Relaxed structures from a DFT study of the reaction Ge (adatom) + Si (top layer) → Ge (top layer) + Si (adatom) (an adatom's exchange into the top layer) on clean Si0.75Ge0.25(001)-2×1, strained to the lattice of Si (−1.0%)

They can include metastable forms and reference structures, such as a clean host or a free molecule. Learned potentials proposed many of the starting structures, and made any amorphous part.

A slab (Ge28H32Si85), relaxed in r2SCAN+rVV10 with the first 64 atoms held:
145
Lattice="15.3748 0 0 0 15.3748 0 0 0 22.5" pbc="T T F"
H 1.922 0.796 6.033
H 5.766 0.796 6.033
H 9.609 0.796 6.033
H 13.453 0.758 6
H 1.922 3.047 6.033
H 5.766 3.047 6.033
H 9.609 3.047 6.033
H 13.453 3.085 6
H 1.922 4.64 6.033
H 5.766 4.64 6.033
H 9.609 4.602 6
H 13.453 4.602 6
H 1.922 6.891 6.033
H 5.766 6.891 6.033
H 9.609 6.929 6
H 13.453 6.929 6
H 1.922 8.446 6
H 5.766 8.483 6.033
H 9.609 8.483 6.033
H 13.453 8.483 6.033
H 5.766 10.735 6.033
H 9.609 10.735 6.033
H 13.453 10.735 6.033
H 1.922 10.773 6
H 1.922 12.327 6.033
H 5.766 12.327 6.033
H 9.609 12.327 6.033
H 13.453 12.327 6.033
H 1.922 14.579 6.033
H 5.766 14.579 6.033
H 9.609 14.579 6.033
H 13.453 14.579 6.033
Si 1.922 1.922 7.009
Si 5.766 1.922 7.009
Si 9.609 1.922 7.009
Ge 13.453 1.922 7.009
Si 1.922 5.766 7.009
Si 5.766 5.766 7.009
Ge 9.609 5.766 7.009
Ge 13.453 5.766 7.009
Ge 1.922 9.609 7.009
Si 5.766 9.609 7.009
Si 9.609 9.609 7.009
Si 13.453 9.609 7.009
Si 1.922 13.453 7.009
Si 5.766 13.453 7.009
Si 9.609 13.453 7.009
Si 13.453 13.453 7.009
Si 0 1.922 8.391
Ge 3.844 1.922 8.391
Si 7.687 1.922 8.391
Si 11.531 1.922 8.391
Ge 0 5.766 8.391
Si 3.844 5.766 8.391
Si 7.687 5.766 8.391
Si 11.531 5.766 8.391
Si 0 9.609 8.391
Si 3.844 9.609 8.391
Si 7.687 9.609 8.391
Si 11.531 9.609 8.391
Ge 0 13.453 8.391
Ge 3.844 13.453 8.391
Si 7.687 13.453 8.391
Si 11.531 13.453 8.391
Si 7.606 3.845 9.731
Si 11.542 3.833 9.719
Si 7.653 11.53 9.738
Si 11.546 11.525 9.749
Si 7.671 0 9.758
Ge 11.586 0 9.797
Si 15.357 0.03 9.781
Si 15.329 3.817 9.77
Si 3.846 3.865 9.768
Si 0.031 7.714 9.765
Si 3.901 7.693 9.751
Ge 7.681 7.686 9.792
Ge 11.568 7.695 9.77
Si 3.828 11.506 9.779
Si 15.353 11.503 9.777
Ge 3.891 0.003 9.854
Ge 9.57 3.84 11.043
Si 9.592 11.519 11.02
Si 1.893 0.028 11.116
Si 1.897 3.854 11.057
Si 1.973 7.724 11.057
Si 9.644 7.681 11.122
Si 1.894 11.516 11.098
Si 9.596 15.37 11.076
Si 13.405 3.775 11.153
Si 5.735 3.851 11.182
Si 5.767 7.707 11.214
Ge 13.514 7.745 11.231
Ge 5.748 11.555 11.227
Ge 13.446 11.504 11.258
Si 5.837 15.349 11.258
Si 13.509 15.372 11.258
Si 9.585 1.905 12.418
Si 1.881 1.971 12.441
Si 1.992 5.784 12.363
Si 9.641 5.757 12.441
Si 9.633 9.628 12.401
Si 9.585 13.429 12.36
Si 1.912 13.468 12.414
Si 1.897 9.599 12.459
Ge 5.745 1.934 12.641
Si 13.391 1.92 12.63
Ge 13.409 5.706 12.553
Ge 5.779 5.772 12.625
Ge 5.778 9.596 12.705
Si 5.781 13.473 12.694
Si 13.5 13.463 12.656
Si 13.502 9.601 12.767
Si 0.092 5.745 13.718
Si 3.717 1.828 13.941
Si 11.407 1.826 13.914
Si 3.774 5.943 13.923
Si 11.448 9.489 13.947
Si 7.812 13.33 13.927
Ge 11.449 13.545 13.921
Si 3.74 13.587 13.918
Ge 7.767 2.049 14.034
Ge 15.372 2.013 14.012
Ge 7.805 5.687 14.018
Si 11.466 5.851 13.96
Si 3.726 9.453 13.963
Si 0.147 9.573 14.049
Si 7.845 9.741 13.961
Si 0.099 13.308 13.958
Si 2.982 3.904 14.624
Si 10.592 3.85 14.725
Si 8.747 7.736 14.704
Ge 2.876 11.521 14.745
Si 10.534 11.495 14.696
Si 0.967 15.325 14.733
Si 8.694 15.357 14.67
Si 0.913 7.564 15.135
Si 0.723 3.995 15.238
Si 10.91 0.023 15.405
Si 10.976 7.679 15.406
Si 0.59 11.49 15.419
Si 8.313 11.547 15.433
Ge 3.262 0.008 15.531
Si 3.29 7.668 15.457
Ge 8.327 3.866 15.68
Ge 14.801 5.916 16.131

A slab (Ge28H32Si85), relaxed in r2SCAN+rVV10 with the first 64 atoms held:
145
Lattice="15.3748 0 0 0 15.3748 0 0 0 22.5" pbc="T T F"
H 1.922 0.796 6.033
H 5.766 0.796 6.033
H 9.609 0.796 6.033
H 13.453 0.758 6
H 1.922 3.047 6.033
H 5.766 3.047 6.033
H 9.609 3.047 6.033
H 13.453 3.085 6
H 1.922 4.64 6.033
H 5.766 4.64 6.033
H 9.609 4.602 6
H 13.453 4.602 6
H 1.922 6.891 6.033
H 5.766 6.891 6.033
H 9.609 6.929 6
H 13.453 6.929 6
H 1.922 8.446 6
H 5.766 8.483 6.033
H 9.609 8.483 6.033
H 13.453 8.483 6.033
H 5.766 10.735 6.033
H 9.609 10.735 6.033
H 13.453 10.735 6.033
H 1.922 10.773 6
H 1.922 12.327 6.033
H 5.766 12.327 6.033
H 9.609 12.327 6.033
H 13.453 12.327 6.033
H 1.922 14.579 6.033
H 5.766 14.579 6.033
H 9.609 14.579 6.033
H 13.453 14.579 6.033
Si 1.922 1.922 7.009
Si 5.766 1.922 7.009
Si 9.609 1.922 7.009
Ge 13.453 1.922 7.009
Si 1.922 5.766 7.009
Si 5.766 5.766 7.009
Ge 9.609 5.766 7.009
Ge 13.453 5.766 7.009
Ge 1.922 9.609 7.009
Si 5.766 9.609 7.009
Si 9.609 9.609 7.009
Si 13.453 9.609 7.009
Si 1.922 13.453 7.009
Si 5.766 13.453 7.009
Si 9.609 13.453 7.009
Si 13.453 13.453 7.009
Si 0 1.922 8.391
Ge 3.844 1.922 8.391
Si 7.687 1.922 8.391
Si 11.531 1.922 8.391
Ge 0 5.766 8.391
Si 3.844 5.766 8.391
Si 7.687 5.766 8.391
Si 11.531 5.766 8.391
Si 0 9.609 8.391
Si 3.844 9.609 8.391
Si 7.687 9.609 8.391
Si 11.531 9.609 8.391
Ge 0 13.453 8.391
Ge 3.844 13.453 8.391
Si 7.687 13.453 8.391
Si 11.531 13.453 8.391
Si 7.603 3.847 9.741
Si 11.554 3.842 9.741
Si 11.533 11.535 9.745
Ge 11.579 0 9.789
Si 15.373 0.016 9.757
Si 15.334 3.827 9.76
Si 3.838 3.871 9.765
Si 0.013 7.71 9.775
Si 3.897 7.692 9.751
Ge 7.686 7.682 9.81
Ge 11.574 7.685 9.793
Si 3.841 11.508 9.761
Si 7.664 11.536 9.753
Si 15.344 11.506 9.767
Ge 3.901 15.369 9.835
Si 7.664 15.371 9.754
Si 1.964 7.692 11.046
Si 1.908 0.009 11.08
Si 9.588 0.006 11.071
Si 1.888 3.842 11.052
Ge 9.567 3.871 11.064
Si 1.903 11.526 11.053
Si 9.601 11.543 11.059
Si 13.443 3.843 11.168
Si 5.716 3.865 11.183
Si 5.755 7.69 11.224
Si 9.65 7.668 11.157
Ge 5.745 11.544 11.227
Ge 13.428 11.519 11.238
Si 13.522 15.356 11.206
Ge 13.517 7.687 11.29
Si 5.828 15.352 11.251
Si 1.889 1.926 12.394
Si 9.515 1.907 12.407
Si 1.909 5.766 12.381
Si 1.925 9.609 12.394
Si 9.638 9.636 12.416
Si 1.924 13.456 12.385
Si 9.612 13.479 12.406
Si 13.471 1.92 12.51
Si 9.661 5.755 12.508
Ge 5.682 1.939 12.618
Si 13.519 13.475 12.642
Ge 13.439 5.692 12.74
Ge 5.739 5.772 12.663
Ge 5.782 9.584 12.711
Si 13.465 9.616 12.725
Si 5.767 13.466 12.678
Si 11.462 1.932 13.686
Si 3.671 1.833 13.93
Si 3.695 5.872 13.938
Si 0.12 9.72 13.947
Si 0.121 13.327 13.926
Si 7.786 13.327 13.931
Si 3.737 13.595 13.91
Ge 0.017 2.027 13.957
Ge 7.687 2.102 14.001
Si 0.139 5.64 13.958
Ge 7.785 5.678 14.035
Si 3.715 9.459 13.955
Si 11.45 9.47 13.972
Si 7.853 9.735 13.967
Ge 11.506 13.537 13.973
Si 11.41 5.701 14.075
Si 8.526 0.025 14.635
Si 2.809 3.855 14.674
Si 0.993 7.682 14.68
Si 8.731 7.72 14.718
Ge 2.866 11.535 14.737
Si 10.551 11.483 14.727
Si 0.964 15.357 14.683
Si 10.818 0.152 15.186
Si 10.7 3.696 15.161
Si 10.942 7.644 15.399
Si 3.205 7.666 15.417
Si 0.567 11.532 15.434
Si 8.325 11.549 15.426
Ge 3.251 0.013 15.527
Si 0.604 3.86 15.461
Ge 8.274 3.843 15.678
Ge 12.17 1.99 16.11

A slab (Ge28H32Si85), relaxed in r2SCAN+rVV10 with the first 64 atoms held:
145
Lattice="15.3748 0 0 0 15.3748 0 0 0 22.5" pbc="T T F"
H 1.922 0.796 6.033
H 5.766 0.796 6.033
H 9.609 0.796 6.033
H 13.453 0.758 6
H 1.922 3.047 6.033
H 5.766 3.047 6.033
H 9.609 3.047 6.033
H 13.453 3.085 6
H 1.922 4.64 6.033
H 5.766 4.64 6.033
H 9.609 4.602 6
H 13.453 4.602 6
H 1.922 6.891 6.033
H 5.766 6.891 6.033
H 9.609 6.929 6
H 13.453 6.929 6
H 1.922 8.446 6
H 5.766 8.483 6.033
H 9.609 8.483 6.033
H 13.453 8.483 6.033
H 5.766 10.735 6.033
H 9.609 10.735 6.033
H 13.453 10.735 6.033
H 1.922 10.773 6
H 1.922 12.327 6.033
H 5.766 12.327 6.033
H 9.609 12.327 6.033
H 13.453 12.327 6.033
H 1.922 14.579 6.033
H 5.766 14.579 6.033
H 9.609 14.579 6.033
H 13.453 14.579 6.033
Si 1.922 1.922 7.009
Si 5.766 1.922 7.009
Si 9.609 1.922 7.009
Ge 13.453 1.922 7.009
Si 1.922 5.766 7.009
Si 5.766 5.766 7.009
Ge 9.609 5.766 7.009
Ge 13.453 5.766 7.009
Ge 1.922 9.609 7.009
Si 5.766 9.609 7.009
Si 9.609 9.609 7.009
Si 13.453 9.609 7.009
Si 1.922 13.453 7.009
Si 5.766 13.453 7.009
Si 9.609 13.453 7.009
Si 13.453 13.453 7.009
Si 0 1.922 8.391
Ge 3.844 1.922 8.391
Si 7.687 1.922 8.391
Si 11.531 1.922 8.391
Ge 0 5.766 8.391
Si 3.844 5.766 8.391
Si 7.687 5.766 8.391
Si 11.531 5.766 8.391
Si 0 9.609 8.391
Si 3.844 9.609 8.391
Si 7.687 9.609 8.391
Si 11.531 9.609 8.391
Ge 0 13.453 8.391
Ge 3.844 13.453 8.391
Si 7.687 13.453 8.391
Si 11.531 13.453 8.391
Si 7.605 3.847 9.742
Si 11.551 3.841 9.743
Si 3.894 7.693 9.749
Si 11.534 11.535 9.746
Si 0.001 0.014 9.755
Ge 11.576 0.001 9.791
Si 15.335 3.828 9.758
Si 3.837 3.87 9.764
Si 0.012 7.71 9.775
Ge 7.686 7.682 9.809
Ge 11.572 7.684 9.795
Si 3.84 11.507 9.76
Si 7.665 11.536 9.752
Si 15.344 11.506 9.768
Ge 3.901 15.369 9.833
Si 7.669 15.373 9.756
Si 1.963 7.693 11.046
Si 1.909 0.009 11.08
Si 9.588 0.017 11.082
Si 1.888 3.841 11.052
Ge 9.566 3.862 11.071
Si 1.903 11.526 11.053
Si 9.602 11.543 11.058
Si 13.444 3.842 11.164
Si 5.716 3.865 11.18
Si 5.753 7.693 11.219
Si 9.647 7.664 11.161
Ge 5.744 11.545 11.223
Ge 13.427 11.52 11.24
Si 5.828 15.352 11.245
Si 13.526 15.351 11.2
Ge 13.516 7.687 11.291
Si 1.889 1.926 12.394
Si 9.533 1.91 12.44
Si 1.908 5.766 12.38
Si 1.925 9.61 12.394
Si 9.635 9.635 12.416
Si 1.924 13.455 12.385
Si 9.617 13.481 12.405
Si 13.484 1.916 12.496
Si 9.656 5.747 12.511
Ge 5.682 1.938 12.613
Si 13.519 13.476 12.646
Ge 13.441 5.69 12.74
Ge 5.734 5.775 12.655
Ge 5.78 9.585 12.707
Si 13.465 9.617 12.728
Si 5.764 13.468 12.672
Si 11.496 1.901 13.697
Si 3.673 1.834 13.927
Si 3.695 5.873 13.936
Si 0.122 9.721 13.948
Si 0.123 13.328 13.928
Si 7.786 13.338 13.918
Si 3.738 13.598 13.909
Ge 0.017 2.026 13.959
Ge 7.673 2.109 14.013
Si 0.141 5.639 13.96
Ge 7.772 5.68 14.03
Si 3.716 9.461 13.954
Si 11.447 9.473 13.972
Si 7.847 9.738 13.965
Ge 11.505 13.534 13.981
Si 11.41 5.715 14.068
Si 8.505 0.032 14.657
Si 2.812 3.856 14.672
Si 0.995 7.682 14.68
Si 8.722 7.721 14.717
Ge 2.872 11.537 14.737
Si 10.538 11.483 14.725
Si 0.965 15.358 14.686
Si 10.805 0.141 15.197
Ge 10.68 3.706 15.272
Si 10.933 7.647 15.394
Si 3.207 7.668 15.413
Si 0.573 11.533 15.435
Si 8.31 11.558 15.42
Ge 3.254 0.016 15.527
Si 0.608 3.859 15.46
Ge 8.172 3.861 15.703
Si 12.137 1.931 16.018
